Relaxed crystal structures

CoCr2O4 (Fd-3m), relaxed in PBE:
{"group": "Fd-3m", "origin": 2, "cell": {"a": 8.354}, "sites": [["Co", "8a", 0.125, 0.125, 0.125], ["Cr", "16d", 0.5, 0.5, 0.5], ["O", "32e", 0.2615, 0.2615, 0.2615]]}

CoMnO3 (R-3), relaxed in PBE:
{"group": "R-3", "cell": {"a": 4.892, "c": 13.848}, "sites": [["Co", "6c", 0, 0, 0.3571], ["Mn", "6c", 0, 0, 0.155], ["O", "18f", 0.3168, 0.0148, 0.2451]]}

CoCrO3 (R3c), relaxed in PBE:
{"group": "R3c", "cell": {"a": 4.884, "c": 13.427}, "sites": [["Cr", "6a", 0, 0, 0.349], ["Co", "6a", 0, 0, 0.1533], ["O", "18b", 0.3034, -0.0042, 0.2504]]}

NaMnO2 (I41/a), relaxed in PBE:
{"group": "I4_1/a", "origin": 2, "cell": {"a": 6.483, "c": 8.412}, "sites": [["Mn", "8c", 0, 0, 0], ["Na", "8d", 0, 0, 0.5], ["O", "16f", 0.0442, 0.0295, 0.2272]]}

Co3Cr5O12 (R3), relaxed in PBE:
{"group": "R3", "cell": {"a": 4.896, "c": 27.043}, "sites": [["Co", "3a", 0, 0, 0.0767], ["Cr", "3a", 0, 0, 0.1754], ["Co", "3a", 0, 0, 0.3273], ["Cr", "3a", 0, 0, 0.4238], ["Co", "3a", 0, 0, 0.5794], ["Cr", "3a", 0, 0, 0.6753], ["Cr", "3a", 0, 0, 0.8279], ["Cr", "3a", 0, 0, 0.9247], ["O", "9b", -0.3034, 0.0014, 0.1255], ["O", "9b", -0.0035, 0.3044, 0.3757], ["O", "9b", -0.3057, 0.0007, 0.6265], ["O", "9b", -0.0075, 0.3085, 0.8766]]}

NaCoMnO4 (Imma), relaxed in PBE:
{"group": "Imma", "cell": {"a": 6.01, "b": 5.924, "c": 8.336}, "sites": [["Na", "4e", 0, 0.25, 0.1237], ["Mn", "4b", 0, 0, 0.5], ["Co", "4d", 0.25, 0.25, 0.75], ["O", "8h", 0, -0.043, 0.2713], ["O", "8i", 0.2928, 0.25, -0.0175]]}

CoFe2O4 (Fd-3m), relaxed in PBE:
{"group": "Fd-3m", "origin": 2, "cell": {"a": 8.331}, "sites": [["Co", "8a", 0.125, 0.125, 0.125], ["Fe", "16d", 0.5, 0.5, 0.5], ["O", "32e", 0.2554, 0.2554, 0.2554]]}

CoCrO3 (R32), relaxed in PBE:
{"group": "R32", "cell": {"a": 4.881, "c": 13.384}, "sites": [["Cr", "6c", 0, 0, 0.097], ["Co", "6c", 0, 0, 0.4031], ["O", "9d", 0.3122, 0, 0], ["O", "9e", 0.6993, 0, 0.5]]}
